Relaxed crystal structures

LuHfNbO6 (Pc), relaxed in HSE06:
{"group": "Pc", "cell": {"a": 8.421, "b": 5.282, "c": 5.262, "beta": 113.71}, "sites": [["Nb", "2a", 0, 0.3007, 0], ["Hf", "2a", 0.3661, 0.2257, 0.5183], ["Lu", "2a", 0.6674, 0.2557, 0.217], ["O", "2a", 0.1306, 0.4005, 0.391], ["O", "2a", 0.196, 0.1014, 0.062], ["O", "2a", 0.4784, 0.5013, 0.3382], ["O", "2a", 0.5081, -0.004, 0.3712], ["O", "2a", 0.8425, 0.4403, 0.6258], ["O", "2a", 0.8415, 0.0685, 0.0038]]}

Lu2NbO5F (P2/c), relaxed in HSE06:
{"group": "P2/c", "cell": {"a": 8.033, "b": 5.534, "c": 5.276, "beta": 107.57}, "sites": [["Nb", "2e", 0, 0.3129, 0.25], ["Lu", "4g", 0.3277, 0.7898, 0.4378], ["O", "4g", 0.1485, 0.4207, 0.6013], ["O", "4g", 0.165, 0.0986, 0.1994], ["O", "2f", 0.5, -0.0406, 0.25], ["F", "2f", 0.5, 0.458, 0.25]]}

LuHfNbO6 (Pc), relaxed in HSE06:
{"group": "Pc", "cell": {"a": 7.912, "b": 5.397, "c": 5.148, "beta": 106.68}, "sites": [["Nb", "2a", 0, 0.3003, 0], ["Hf", "2a", 0.3522, 0.2352, 0.6666], ["Lu", "2a", 0.6623, 0.2511, 0.2891], ["O", "2a", 0.1345, 0.3777, 0.3811], ["O", "2a", 0.1788, 0.1273, 0.9079], ["O", "2a", 0.4939, 0.0282, 0.4747], ["O", "2a", 0.4818, 0.4787, 0.9565], ["O", "2a", 0.8458, 0.434, 0.6575], ["O", "2a", 0.8346, 0.0808, 0.0373]]}

Hf2NbO5N (Pc), relaxed in HSE06:
{"group": "Pc", "cell": {"a": 7.802, "b": 5.288, "c": 5.083, "beta": 105.88}, "sites": [["Nb", "2a", 0, 0.3023, 0], ["Hf", "2a", 0.3364, 0.2271, 0.6894], ["Hf", "2a", 0.6783, 0.2603, 0.3091], ["O", "2a", 0.1871, 0.4383, 0.3465], ["O", "2a", 0.184, 0.0775, 0.9354], ["O", "2a", 0.4982, 0.0704, 0.4667], ["O", "2a", 0.5347, 0.4263, 0.9444], ["N", "2a", 0.862, 0.4295, 0.6597], ["O", "2a", 0.8342, 0.0741, 0.0759]]}

Hf2NbO5N (Cc), relaxed in HSE06:
{"group": "Cc", "cell": {"a": 15.094, "b": 5.289, "c": 5.104, "beta": 88.55}, "sites": [["Nb", "4a", 0, 0.318, 0], ["Hf", "4a", 0.1678, 0.2218, 0.4907], ["Hf", "4a", 0.3242, 0.282, 0.9802], ["N", "4a", 0.0587, 0.3818, 0.3118], ["O", "4a", 0.0927, 0.1136, 0.8365], ["O", "4a", 0.2528, 0.0086, 0.24], ["O", "4a", 0.235, 0.4914, 0.2311], ["O", "4a", 0.3947, 0.3874, 0.6291], ["O", "4a", 0.422, 0.1092, 0.1674]]}

NbON (P21/c), relaxed in HSE06:
{"group": "P2_1/c", "cell": {"a": 5.497, "b": 5.485, "c": 5.765, "beta": 117.13}, "sites": [["Nb", "4e", 0.2355, 0.1085, 0.2366], ["N", "4e", 0.0542, 0.3723, 0.3449], ["O", "4e", 0.5329, 0.8678, 0.3446]]}

HfO2 (C2/c), relaxed in HSE06:
{"group": "C2/c", "cell": {"a": 15.232, "b": 5.304, "c": 5.116, "beta": 91.15}, "sites": [["Hf", "4e", 0, 0.2009, 0.25], ["Hf", "8f", 0.1734, 0.2875, 0.7473], ["O", "8f", 0.0691, 0.1092, 0.5862], ["O", "8f", 0.1015, 0.3976, 0.082], ["O", "8f", 0.2386, 0.0091, 0.4942]]}

HgTaNbO6 (Pc), relaxed in HSE06:
{"group": "Pc", "cell": {"a": 8.086, "b": 5.983, "c": 5.091, "beta": 109.14}, "sites": [["Nb", "2a", 0, 0.311, 0], ["Ta", "2a", 0.3281, 0.1811, 0.6658], ["Hg", "2a", 0.6598, 0.2667, 0.3027], ["O", "2a", 0.1564, 0.365, 0.3969], ["O", "2a", 0.1745, 0.1288, 0.906], ["O", "2a", 0.4461, 0.0863, 0.4086], ["O", "2a", 0.4876, 0.3745, 0.8745], ["O", "2a", 0.8836, 0.4142, 0.623], ["O", "2a", 0.8454, 0.1233, 0.0416]]}

LuHfNbO6 (Cc), relaxed in HSE06:
{"group": "Cc", "cell": {"a": 5.195, "b": 15.116, "c": 5.552, "beta": 89.13}, "sites": [["Nb", "4a", 0, 0.9151, 0.3], ["Hf", "4a", 0.4913, 0.9145, 0.6944], ["Lu", "4a", 0.434, 0.7522, 0.2379], ["O", "4a", 0.307, 0.9866, 0.3777], ["O", "4a", 0.8233, 0.9946, 0.6261], ["O", "4a", 0.7162, 0.8429, 0.4285], ["O", "4a", 0.2006, 0.8409, 0.557], ["O", "4a", 0.1181, 0.838, 0.0749], ["O", "4a", 0.6164, 0.8263, 0.9148]]}

LuHfNbO6 (Cc), relaxed in HSE06:
{"group": "Cc", "cell": {"a": 15.202, "b": 5.364, "c": 5.146, "beta": 87.8}, "sites": [["Nb", "4a", 0, 0.3029, 0], ["Hf", "4a", 0.1766, 0.2313, 0.4848], ["Lu", "4a", 0.3302, 0.2631, 0.9617], ["O", "4a", 0.0653, 0.3737, 0.3222], ["O", "4a", 0.0915, 0.1274, 0.8277], ["O", "4a", 0.2489, 0.014, 0.2217], ["O", "4a", 0.2374, 0.4952, 0.7215], ["O", "4a", 0.9256, 0.429, 0.7275], ["O", "4a", 0.915, 0.0833, 0.1168]]}
